Relaxed structures: amorphous SiO2/HfO2 with an oxide layer of 75% Ti and 25% B

Each slab has the added oxide between SiO2 below and HfO2 above. Learned potentials melted, quenched and relaxed it. DFT then relaxed only its middle, for up to 12 steps.

A slab (B2Hf24O111Si24Ti6), relaxed in r2SCAN:
167
Lattice="10.5 0 0 0 10.5 0 0 0 29" pbc="T T F"
O 8.393 4.509 5.209
O 8.244 7.063 5.199
O 7.973 9.884 5.283
O 0.347 5.81 5.42
O 7.394 2.097 5.551
O 5.726 4.216 5.684
O 3.001 4.612 5.713
Si 9.213 5.822 5.735
O 9.852 1.128 5.887
Si 7.237 3.66 5.988
Si 8.273 8.459 6.04
Si 8.248 0.815 6.06
O 0.649 3.451 6.131
Si 1.443 4.853 6.223
O 4.195 2.248 6.32
Si 4.308 3.884 6.407
O 9.821 8.393 6.477
Si 0.405 1.994 6.767
O 1.873 1.411 7.018
O 1.326 9.439 7.287
Si 3.43 1.327 7.408
O 9.158 5.789 7.362
O 7.431 8.527 7.456
O 3.8 10.243 7.512
O 7.784 0.582 7.613
O 7.485 3.846 7.6
O 1.698 5.361 7.754
Si 0.031 8.687 7.88
O 4.382 4.26 8.011
O 3.086 7.684 8.074
Si 2.68 9.255 8.135
O 10.147 2.132 8.163
Si 8.338 4.94 8.458
Si 7.905 9.722 8.494
Si 1.965 6.646 8.693
O 0.535 7.417 8.75
O 9.495 9.501 8.824
O 3.798 1.893 8.88
O 7.205 5.943 9.108
Si 4.631 3.243 9.286
O 6.184 2.879 9.723
O 2.567 9.499 9.732
Si 10.248 1.941 9.763
O 8.688 4.079 9.786
O 0.761 0.721 9.917
O 7.258 9.674 10.008
O 8.686 1.602 10.148
O 2.345 6.197 10.173
O 4.939 6.599 10.342
Si 7.699 2.868 10.385
O 3.903 4.105 10.44
Si 6.521 6.259 10.536
O 0.422 3.105 10.706
Si 1.971 0.091 10.763
Si 3.706 5.652 10.839
O 7.454 7.38 11.193
O 3.08 1.059 11.331
Si 7.564 8.944 11.461
O 6.447 5.137 11.685
O 7.574 2.946 12.011
O 1.203 9.862 11.996
O 9.107 9.13 12.083
Si 0.534 3.007 12.332
O 5.041 3.01 12.395
O 3.414 5.768 12.441
Si 6.373 3.848 12.647
O 6.446 9.288 12.6
O 9.98 1.774 12.66
Si 0.121 8.942 12.691
Ti 3.681 1.95 12.89
O 1.964 2.722 12.972
O 0.024 4.399 13.021
O 0.916 7.567 12.996
O 3.882 8.322 13.168
O 4.495 0.359 13.381
Ti 2.651 6.994 13.489
Si 5.085 9.411 13.515
Ti 9.413 0.894 14.115
O 6.499 4.296 14.198
B 0.325 4.958 14.216
O 10.425 9.658 14.243
O 1.56 5.499 14.549
O 3.993 2.472 14.708
O 7.822 0.381 14.836
O 9.814 5.019 15.174
O 5.351 9.188 15.166
O 10.166 1.877 15.304
O 9.482 7.792 15.319
O 3.311 7.113 15.387
B 10.222 8.92 15.462
Ti 6.606 4.382 16.012
Ti 9.261 6.305 16.313
Ti 3.852 8.695 16.319
O 7.794 3.185 16.364
O 7.33 6.109 16.394
O 3.049 10.485 16.388
Hf 3.694 2.158 16.495
O 2.155 3.604 16.545
Hf 2.389 5.593 16.497
O 0.217 9.353 16.614
Hf 6.95 10.362 16.566
O 4.996 3.96 16.921
Hf 9.397 2.202 17.109
O 0.642 6.294 17.081
O 5.347 0.889 17.345
O 7.445 8.697 17.407
O 0.88 1.643 17.648
O 4.947 8.074 17.612
O 8.266 0.784 17.704
O 2.41 8.202 17.704
Hf 1.575 10.309 17.846
O 9.849 3.778 18.289
O 8.996 6.678 18.266
Hf 6.898 7.062 18.348
O 2.958 5.102 18.447
O 6.961 4.871 18.629
O 3.489 2.51 18.653
Hf 1.519 3.484 18.654
Hf 0.538 7.459 18.841
Hf 4.88 4.313 19.059
O 3.153 10.163 19.2
Hf 4.809 0.853 19.339
O 0.486 9.505 19.375
O 5.214 6.412 19.506
Hf 3.899 8.163 19.456
Hf 8.785 4.938 19.626
O 5.786 2.604 19.746
O 0.244 5.663 19.82
O 5.559 9.535 19.933
O 2.16 7.237 20.03
O 1.212 2.327 20.084
O 7.739 6.738 20.615
O 10.059 7.882 21.015
O 9.459 3.826 21.163
O 4.434 4.302 21.34
O 7.065 0.921 21.449
Hf 0.359 9.832 21.414
O 4.452 0.923 21.5
O 9.772 1.025 21.478
O 6.962 4.367 21.459
O 4.502 7.772 21.464
O 1.68 4.395 21.683
Hf 1.011 6.391 21.666
Hf 5.942 2.649 21.836
Hf 0.61 2.593 21.943
Hf 6.048 6.182 21.866
O 1.752 0.736 22.007
O 1.774 8.34 22.213
Hf 5.849 9.861 22.178
Hf 8.623 7.604 22.537
O 6.647 8.13 22.667
Hf 8.534 4.295 22.861
O 9.927 6.028 22.873
Hf 8.402 0.982 23.014
Hf 3.228 4.398 22.985
O 9.362 9.503 22.976
Hf 3.327 1.118 23.146
Hf 3.468 7.744 23.122
O 7.296 2.734 23.344
O 4.575 2.719 23.376
O 4.653 6.01 23.385
O 7.497 5.97 23.363
O 2.199 6.153 23.427
O 2.097 2.728 23.548
O 9.771 2.652 23.495
O 4.029 9.699 23.571
O 6.786 0.039 23.753

A slab (B2Hf24O111Si24Ti6), relaxed in r2SCAN:
167
Lattice="10.5 0 0 0 10.5 0 0 0 29" pbc="T T F"
O 4.413 2.258 5.293
O 3.94 5.146 5.343
O 2.058 3.404 5.482
O 4.41 7.723 5.597
O 5.436 10.142 5.684
O 2.868 0.084 5.753
Si 3.628 3.621 5.827
O 1.858 6.798 5.752
O 9.622 7.086 5.801
Si 4.308 0.776 6.041
O 0.536 1.276 5.99
O 7.02 7.79 5.958
Si 3.434 6.524 6.079
Si 5.616 8.594 6.248
O 0.703 9.109 6.171
O 10.113 3.799 6.322
Si 0.883 2.815 6.411
O 7.891 5.193 6.431
Si 0.564 7.515 6.429
Si 1.424 10.497 6.49
Si 8.194 6.815 6.552
O 8.135 2.381 7.143
Si 8.693 3.921 7.096
O 3.928 3.719 7.415
O 4.317 1.161 7.633
O 3.536 6.479 7.689
O 1.507 2.741 7.927
O 5.439 8.671 7.865
O 0.491 7.145 8.025
O 1.609 0.13 8.112
O 8.406 7.182 8.133
O 6.822 0.281 8.161
Si 7.302 1.797 8.427
Si 4.563 2.6 8.37
O 6.127 2.892 8.468
O 6.041 5.782 8.598
O 8.848 4.271 8.656
Si 4.548 5.92 8.792
Si 1.221 1.483 8.914
Si 6.03 9.64 9.015
Si 9.74 7.282 9.071
O 10.159 1.403 9.251
O 4.066 2.843 9.839
O 7.842 1.816 9.966
O 7.064 8.864 9.977
O 4.831 10.178 10.012
Si 8.804 4.677 10.21
O 3.774 5.713 10.161
O 9.536 6.101 10.194
O 10.316 8.294 10.204
O 1.904 1.695 10.381
Si 9.35 1.95 10.535
O 9.662 3.492 10.92
Si 3.168 2.436 11.092
O 7.465 4.905 11.089
O 1.343 6.047 11.11
Si 2.818 5.489 11.453
Si 0.52 7.451 11.463
Si 7.218 8.893 11.594
Si 4.728 10.366 11.65
O 2.834 3.878 11.808
O 9.614 1.101 11.863
O 4.01 1.315 11.947
O 1.705 8.505 11.85
O 8.694 9.409 11.972
O 6.964 7.383 12.101
O 6.264 10.111 12.155
Si 7.121 5.779 12.416
B 8.997 0.108 12.542
O 3.994 9.202 12.483
O 3.365 6.525 12.619
O 10.225 7.238 12.867
Si 2.896 8.098 12.88
O 5.758 5.228 13.069
O 8.256 5.598 13.58
O 8.69 0.321 13.861
Ti 9.274 6.857 14.378
O 2.376 8.13 14.416
Ti 4.943 5.805 14.624
O 1.666 3.026 14.738
O 5.042 7.611 14.759
O 3.418 4.793 14.943
O 8 8.146 14.874
B 2.469 3.937 15.381
Ti 8.837 9.94 15.388
O 10.36 8.864 15.609
O 9.909 6.167 15.922
O 6.127 5.739 16.016
Ti 1.628 8.612 15.972
O 9.962 0.918 16.214
Ti 0.6 2.531 16.199
Hf 6.393 7.899 16.186
O 7.278 10.009 16.366
O 2.355 10.169 16.427
O 2.159 3.947 16.716
O 9.969 3.662 16.809
O 1.889 7.383 17.413
O 5.309 8.987 17.562
Hf 9.511 5.46 17.741
O 7.692 7.028 17.701
O 4.661 4.096 17.806
O 7.732 4.455 17.903
O 4.612 6.579 17.939
O 7.941 1.632 18.014
O 1.122 1.867 17.987
Hf 2.91 5.373 18.038
O 4.547 1.143 18.064
Hf 9.763 0.601 18.236
Ti 6.079 5.269 18.202
Hf 6.433 0.142 18.265
Hf 2.655 0.315 18.308
O 0.92 5.258 18.56
O 0.713 9.719 18.649
O 8.46 9.678 18.662
Hf 1.253 7.894 19.321
Hf 4.528 2.753 19.416
Hf 4.662 8.032 19.372
O 3.024 9.212 19.412
Hf 7.898 3.026 19.459
Hf 7.909 7.983 19.474
Hf 0.918 3.299 19.558
O 2.85 4.024 19.573
O 9.575 4.162 19.62
O 9.8 7.115 19.593
O 6.143 4.065 19.741
O 6.26 9.283 19.813
O 6.285 1.52 19.923
O 9.85 1.66 19.927
O 2.868 6.72 19.878
O 6.296 6.658 19.874
O 2.775 1.543 19.953
O 1.049 2.681 21.559
O 4.551 2.679 21.557
O 8.051 2.679 21.557
O 1.05 7.932 21.567
O 4.549 7.93 21.562
O 8.055 7.928 21.565
O 1.052 0.154 21.756
O 4.553 0.153 21.754
O 8.056 0.152 21.757
O 1.052 5.406 21.759
O 4.551 5.405 21.758
O 8.054 5.404 21.757
Hf 2.803 1.268 22.042
Hf 6.305 1.267 22.041
Hf 9.803 1.268 22.044
Hf 2.802 6.52 22.05
Hf 6.303 6.517 22.048
Hf 9.802 6.52 22.051
Hf 1.051 3.932 23.145
Hf 4.551 3.93 23.143
Hf 8.052 3.93 23.143
Hf 1.052 9.184 23.149
Hf 4.553 9.183 23.146
Hf 8.054 9.182 23.148
O 2.804 2.637 23.513
O 6.302 2.638 23.511
O 9.799 2.636 23.516
O 2.808 7.889 23.522
O 6.3 7.889 23.516
O 9.8 7.887 23.525
O 2.801 5.078 23.573
O 6.302 5.078 23.571
O 9.802 5.077 23.573
O 2.802 10.33 23.569
O 6.304 10.33 23.568
O 9.805 10.329 23.572

A slab (B2Hf24O111Si24Ti6), relaxed in r2SCAN:
167
Lattice="10.5 0 0 0 10.5 0 0 0 29" pbc="T T F"
O 0.461 9.756 5.253
O 0.655 1.933 5.359
O 9.621 7.134 5.449
O 3.019 0.403 5.686
O 9.746 4.379 5.753
Si 1.363 0.512 5.863
Si 9.87 8.713 5.947
O 8.379 9.39 5.937
Si 10.28 2.947 6.344
Si 9.252 5.818 6.396
O 5.738 10.232 6.366
Si 4.124 10.233 6.744
O 7.651 5.815 6.802
O 3.642 8.702 6.804
O 8.962 2.128 6.882
O 4.944 6.432 6.88
Si 7.14 9.61 6.994
O 2.16 6.698 7.343
O 0.056 8.493 7.4
O 1.25 0.537 7.479
Si 3.674 7.267 7.515
Si 6.43 6.566 7.594
O 0.745 3.134 7.659
O 6.796 8.162 7.658
O 10.139 5.967 7.753
Si 0.728 7.141 7.995
O 7.773 0.113 8.107
O 4.055 0.388 8.237
Si 8.644 1.46 8.334
Si 0.999 1.764 8.516
O 6.143 5.999 9.116
O 3.961 7.389 9.11
O 10.051 1.345 9.165
O 7.706 2.447 9.204
O 2.249 1.826 9.522
O 0.781 7.535 9.549
Si 3.231 0.513 9.646
Si 5.114 6.769 10.124
O 2.283 9.77 10.063
O 8.676 8.398 10.406
Si 10.096 7.623 10.663
O 6.692 10.29 10.676
Si 7.498 2.739 10.769
O 9.77 6.051 10.768
O 4.196 0.618 10.931
O 6.084 7.802 10.946
O 7.781 4.306 11.035
O 4.308 5.816 11.185
Si 7.31 8.866 11.176
O 6.027 2.317 11.257
Si 5.679 0.754 11.523
O 8.485 1.847 11.723
Si 9.099 4.967 11.695
Ti 2.052 9.05 11.731
O 0.383 8.31 11.895
O 10.155 3.767 12.053
O 3.403 7.932 12.21
Si 3.715 6.389 12.606
O 7.713 9.119 12.74
Si 9.479 2.49 12.828
O 8.629 5.76 13.034
O 5.811 0.335 13.095
O 2.134 10.245 13.055
O 2.323 5.89 13.332
O 10.414 1.288 13.386
O 4.912 6.077 13.673
Si 7.019 10.057 13.905
O 8.694 3.191 14.077
Si 1.361 6.074 14.648
Si 2.59 10.304 14.612
O 7.96 0.689 14.662
O 0.213 4.941 14.715
Ti 8.83 5.081 14.67
O 0.519 7.485 14.65
Si 5.334 5.006 14.847
Ti 10.071 0.45 14.947
O 3.365 1.184 14.887
O 6.88 4.478 14.949
O 4.256 3.829 14.96
O 3.381 8.939 14.966
O 6.506 8.973 15.009
B 9.78 7.867 15.086
O 9.449 9.18 15.16
O 8.778 6.938 15.478
O 1.25 10.471 15.575
O 5.729 1.829 15.998
O 9.861 2.025 16.025
Hf 7.578 2.508 15.986
O 2.305 6.133 16.003
Ti 4.065 2.332 16.091
O 5.282 5.978 16.151
Hf 3.86 7.597 16.319
Ti 7.102 7.953 16.402
B 10.187 3.249 16.604
O 9.096 4.136 16.555
O 0.752 3.538 17.386
O 5.59 8.044 17.353
O 7.877 8.969 17.639
O 7.835 1.348 17.701
O 3.358 1.35 17.712
O 6.839 3.675 17.669
O 3.829 3.869 17.694
O 3.187 8.872 17.684
O 7.413 6.323 17.934
O 0.141 6.168 18.014
O 0.244 9.129 17.989
Hf 2.049 5.178 18.137
O 0.27 1.092 18.201
Hf 5.509 5.173 18.228
O 3.716 6.394 18.153
Hf 1.945 10.383 18.294
Ti 9 5.364 18.372
Hf 9.125 10.396 18.463
O 9.119 3.786 19.303
Hf 3.816 2.506 19.402
Hf 7.122 2.46 19.371
Hf 0.347 2.583 19.503
Hf 0.279 7.784 19.5
Hf 3.84 7.993 19.525
Hf 7.112 7.958 19.491
O 2.013 3.773 19.593
O 5.452 3.82 19.73
O 5.514 1.325 19.825
O 5.509 9.034 19.791
O 2.079 1.228 19.942
O 1.91 6.448 19.852
O 9.009 6.442 19.915
O 5.587 6.48 19.877
O 2.02 9.043 19.857
O 8.954 8.994 19.894
O 8.941 1.283 19.985
O 0.252 2.369 21.585
O 3.749 2.37 21.582
O 7.251 2.371 21.583
O 0.255 7.622 21.579
O 3.752 7.62 21.581
O 7.255 7.622 21.58
O 0.249 5.093 21.779
O 3.752 5.094 21.778
O 7.25 5.093 21.777
O 0.251 10.342 21.779
O 3.751 10.343 21.776
O 7.254 10.345 21.777
Hf 2.001 0.957 22.067
Hf 5.503 0.958 22.065
Hf 9.003 0.959 22.068
Hf 2.001 6.207 22.063
Hf 5.502 6.209 22.064
Hf 8.999 6.207 22.065
Hf 0.25 3.621 23.169
Hf 3.751 3.621 23.167
Hf 7.249 3.621 23.167
Hf 0.252 8.869 23.166
Hf 3.751 8.871 23.165
Hf 7.253 8.872 23.165
O 2.002 2.325 23.54
O 5.501 2.325 23.537
O 9.003 2.326 23.54
O 2.001 7.576 23.534
O 5.504 7.577 23.535
O 9.002 7.576 23.536
O 2.001 4.767 23.59
O 5.501 4.767 23.592
O 8.998 4.767 23.593
O 2.002 10.017 23.593
O 5.501 10.017 23.589
O 9.001 10.018 23.594

A slab (B2Hf24O111Si24Ti6), relaxed in r2SCAN:
167
Lattice="10.5 0 0 0 10.5 0 0 0 29" pbc="T T F"
O 3.448 8.718 5.286
O 0.634 7.739 5.441
O 6.03 9.548 5.416
O 8.596 8.468 5.774
O 4.009 0.845 5.882
O 7.993 0.663 6.047
Si 2.166 7.961 6.012
Si 4.506 9.771 5.997
O 9.42 3.087 6.166
O 2.666 6.396 6.238
Si 7.485 9.611 6.189
O 3.148 3.468 6.35
O 9.349 5.873 6.258
Si 9.773 7.464 6.33
O 10.472 0.589 6.432
Si 9.185 1.55 6.726
Si 3.411 1.947 6.945
Si 2.521 4.906 6.946
Si 9.834 4.478 6.971
O 0.948 4.583 7.12
O 1.863 9.152 7.126
Si 1.078 0.036 7.488
O 2.069 1.305 7.603
O 4.611 9.432 7.595
O 7.209 9.273 7.751
O 10.144 7.732 7.907
O 4.399 2.02 8.242
O 8.902 1.745 8.326
O 3.348 5.159 8.303
O 9.188 4.302 8.46
Si 5.838 8.989 8.55
O 0.243 10.16 8.828
O 5.655 7.423 8.938
Si 10.389 8.633 9.218
Si 9.455 2.895 9.358
Si 3.953 2.049 9.811
O 0.437 2.416 9.918
Si 3.416 5.003 9.908
O 1.171 7.947 9.926
O 5.803 9.807 9.943
O 9.091 8.477 10.191
O 2.74 1.076 10.262
O 3.345 3.459 10.26
O 4.858 5.484 10.424
Si 5.814 6.764 10.415
O 5.293 1.744 10.623
O 7.383 6.404 10.62
O 8.609 3.013 10.712
O 2.18 5.685 10.701
Si 1.344 1.543 10.997
O 10.016 6.196 11.049
Si 1.055 6.775 11.05
Si 6.041 0.408 11.09
Si 8.711 7.177 11.102
O 7.622 0.644 11.275
O 0.777 0.096 11.491
O 5.301 7.746 11.598
Si 8.221 2.014 11.93
O 1.631 2.427 12.341
O 1.26 7.531 12.449
O 5.429 0.031 12.572
O 6.934 2.764 12.564
O 8.373 7.767 12.589
Ti 1.365 9.356 12.719
O 9.347 1.602 12.992
Ti 4.556 8.345 13.133
O 3.134 9.44 13.125
O 5.794 4.7 13.2
B 6.788 3.782 13.427
Si 1.821 3.04 13.825
O 3.124 4.017 13.867
O 3.96 6.871 13.921
Si 8.518 7.354 14.138
O 0.366 9.717 14.104
Si 5.771 0.149 14.197
O 0.55 4.008 14.189
O 9.725 6.308 14.192
Ti 4.434 5.162 14.267
O 5.845 8.996 14.414
Hf 9.194 0.268 14.481
O 7.233 0.656 14.501
O 7.582 3.876 14.529
O 7.222 6.636 14.872
O 2.05 1.947 14.989
Si 0.089 5.263 15.069
O 8.569 8.71 15.068
O 4.647 0.742 15.178
O 1.355 6.105 15.612
O 5.184 4.954 15.937
Ti 6.733 8.224 16.081
O 9.562 1.052 16.181
Hf 7.406 4.879 16.154
O 9.555 4.791 16.274
O 5.079 7.846 16.436
Hf 3.129 1.144 16.456
B 1.887 6.767 16.69
O 1.399 7.989 17.164
O 1.427 0.436 17.283
O 7.91 6.761 17.33
O 2.872 6.094 17.405
O 6.504 3.655 17.544
O 6.848 9.355 17.573
Ti 10.127 1.229 17.845
O 3.553 2.646 17.759
O 8.874 2.831 17.835
O 0.788 2.908 17.835
Hf 4.669 4.565 17.985
Hf 9.797 7.792 18.034
O 3.654 10.111 17.957
Ti 10.01 4.272 18.23
O 0.243 6.026 18.153
O 9.906 9.76 18.215
Hf 4.784 8.445 18.321
O 5.402 6.37 18.396
Hf 1.79 9.653 18.876
Hf 7.379 2.764 19.267
Hf 2.127 2.877 19.328
O 8.533 4.746 19.317
Hf 1.989 6.302 19.309
O 8.804 1.107 19.402
Hf 7.174 6.322 19.352
O 3.154 8.001 19.377
Hf 7.724 9.915 19.406
O 3.252 4.613 19.472
O 8.526 7.926 19.554
O 1.19 1.009 19.734
O 6.295 1.016 19.695
O 0.68 8.002 19.724
O 0.765 4.383 19.819
O 6.003 4.393 19.813
O 6.085 8.262 19.843
O 2.01 2.789 21.437
O 7.26 2.779 21.438
O 2.013 6.277 21.432
O 7.262 6.281 21.435
O 2.012 9.78 21.436
O 7.263 9.775 21.437
O 4.735 2.778 21.631
O 9.983 2.783 21.628
O 4.737 6.278 21.628
O 9.986 6.281 21.625
O 4.737 9.777 21.628
O 9.988 9.783 21.63
Hf 0.601 1.034 21.921
Hf 5.851 1.028 21.922
Hf 0.604 4.532 21.918
Hf 5.852 4.53 21.921
Hf 0.604 8.029 21.916
Hf 5.855 8.028 21.921
Hf 3.267 2.78 23.019
Hf 8.517 2.78 23.021
Hf 3.268 6.277 23.017
Hf 8.52 6.279 23.018
Hf 3.268 9.777 23.018
Hf 8.518 9.778 23.02
O 1.974 1.035 23.39
O 4.414 1.026 23.444
O 7.224 1.029 23.391
O 9.665 1.031 23.446
O 1.975 4.535 23.394
O 4.417 4.528 23.445
O 7.226 4.532 23.391
O 9.668 4.53 23.444
O 1.976 8.029 23.388
O 4.417 8.027 23.445
O 7.227 8.03 23.395
O 9.668 8.028 23.441

A slab (B2Hf24O111Si24Ti6), relaxed in r2SCAN:
167
Lattice="10.5 0 0 0 10.5 0 0 0 29" pbc="T T F"
O 6.463 9.793 5.334
O 0.962 0.732 5.387
O 8.982 10.395 5.394
O 3.79 0.089 5.615
O 9.45 2.54 5.635
O 8.366 7.775 5.572
O 7.145 3.904 5.714
O 9.337 5.275 5.944
Si 7.912 9.303 5.913
Si 9.97 1.032 5.995
O 4.889 5.607 6.018
O 4.597 8.189 6.062
Si 5.062 9.721 6.172
Si 2.286 0.317 6.251
O 4.737 3.018 6.258
Si 8.681 3.822 6.282
Si 5.747 4.28 6.449
Si 9.066 6.73 6.626
Si 4.341 6.861 6.923
O 0.046 7.358 6.956
O 1.889 9.407 6.963
O 2.49 1.681 7.125
O 2.732 6.909 7.268
Si 3.699 2.698 7.447
Si 1.471 7.931 7.52
O 7.829 9.237 7.546
O 9.979 0.842 7.611
O 5.452 10.163 7.711
O 8.748 3.639 7.902
O 8.011 6.479 7.886
O 3.157 4.156 7.988
O 6.177 4.528 8
O 5.326 6.929 8.232
O 0.675 4.201 8.626
Si 6.609 5.971 8.607
Si 6.807 9.943 8.601
O 4.516 2.015 8.666
O 7.686 0.751 9.041
Si 9.32 0.793 9.088
O 1.247 8.227 9.145
Si 9.736 3.652 9.158
Si 2.157 4.028 9.288
O 9.79 2.167 9.813
O 9.847 9.969 9.846
O 2.459 2.576 10.024
O 6.281 9.259 9.956
Si 3.986 1.977 10.177
O 9.165 4.685 10.232
O 6.799 5.875 10.189
Si 0.536 9.01 10.391
O 2.409 5.103 10.467
O 4.173 0.44 10.63
O 4.853 2.939 11.128
Si 7.901 5.132 11.118
Si 5.295 9.863 11.095
O 1.529 9.98 11.268
O 10.42 7.923 11.439
O 4.441 8.631 11.687
O 7.265 3.832 11.819
Si 2.067 5.167 12.057
O 8.466 6.234 12.149
O 6.236 0.062 12.198
O 0.497 5.466 12.22
Si 5.812 3.356 12.359
Si 9.994 6.707 12.425
O 2.903 6.435 12.644
Si 1.543 0.007 12.827
O 2.43 3.848 12.886
O 5.17 4.672 13.058
Ti 3.486 8.07 13.071
O 0.039 0.363 13.247
O 2.439 1.314 13.198
B 5.888 0.735 13.355
O 5.97 2.097 13.361
O 2.229 9.252 13.637
B 9.393 0.291 13.977
O 10.001 7.065 14.006
Si 2.467 2.72 14.061
O 8.839 9.535 14.169
O 4.748 7.615 14.335
O 5.477 0 14.431
O 8.781 1.348 14.535
Ti 4.741 5.657 14.508
O 3.844 2.858 14.94
O 1.27 2.926 15.126
Ti 8.883 8.003 15.074
O 3.098 5.656 15.307
O 7.164 7.442 15.431
O 5.94 5.104 15.685
Hf 5.725 9.03 15.721
O 6.225 2.205 16.285
Hf 8.074 1.347 16.398
O 7.313 9.939 16.577
Ti 4.5 2.516 16.657
O 9.507 7.825 16.768
Ti 1.071 3.064 16.972
Ti 6.818 6.135 16.985
O 2.735 1.77 17.095
O 9.856 2.537 17.084
Hf 3.046 5.94 17.209
O 4.811 6.942 17.183
O 4.582 9.415 17.23
O 9.498 0.1 17.426
O 1.089 4.964 17.372
O 8.533 5.32 17.421
O 3.94 4.185 17.66
Hf 10.206 6.407 18.064
O 1.888 7.328 18.227
O 6.976 7.658 18.154
O 4.86 1.485 18.431
O 7.795 1.795 18.43
Hf 8.415 9.179 18.38
O 6.317 5.132 18.478
O 1.204 2.492 18.839
Hf 5.065 8.378 18.839
Hf 9.992 1.357 18.975
Hf 2.868 1.289 19.092
O 10.156 8.168 19.114
O 1.182 0 19.206
Hf 8.011 4.39 19.368
O 6.471 9.757 19.373
Hf 4.758 4.503 19.547
Hf 6.426 1.265 19.689
Hf 1.521 8.652 19.677
O 9.228 5.941 19.797
O 4.179 6.47 19.809
O 3.574 9.687 19.808
O 3.603 2.947 20.042
O 9.263 3 19.997
O 9.021 10.294 19.958
O 6.308 3.274 20.078
O 2.437 1.21 21.577
O 7.69 1.216 21.563
O 2.437 4.699 21.584
O 7.69 4.712 21.563
O 2.44 8.198 21.577
O 7.692 8.21 21.561
O 4.96 1.212 21.761
O 10.214 1.212 21.773
O 4.962 4.71 21.766
O 10.215 4.71 21.776
O 4.963 8.208 21.757
O 10.218 8.212 21.768
Hf 3.842 2.96 22.063
Hf 9.099 2.962 22.055
Hf 3.845 6.458 22.062
Hf 9.101 6.462 22.051
Hf 3.847 9.958 22.054
Hf 9.102 9.962 22.052
Hf 6.431 1.212 23.146
Hf 6.434 4.712 23.148
Hf 6.433 8.211 23.143
Hf 1.182 1.208 23.164
Hf 1.18 4.707 23.168
Hf 1.182 8.207 23.162
O 2.473 2.952 23.541
O 7.721 2.965 23.52
O 2.473 6.456 23.536
O 7.722 6.465 23.515
O 2.474 9.953 23.525
O 7.721 9.962 23.513
O 0.03 2.959 23.592
O 5.282 2.962 23.582
O 0.03 6.462 23.588
O 5.282 6.465 23.582
O 0.031 9.959 23.589
O 5.282 9.962 23.576
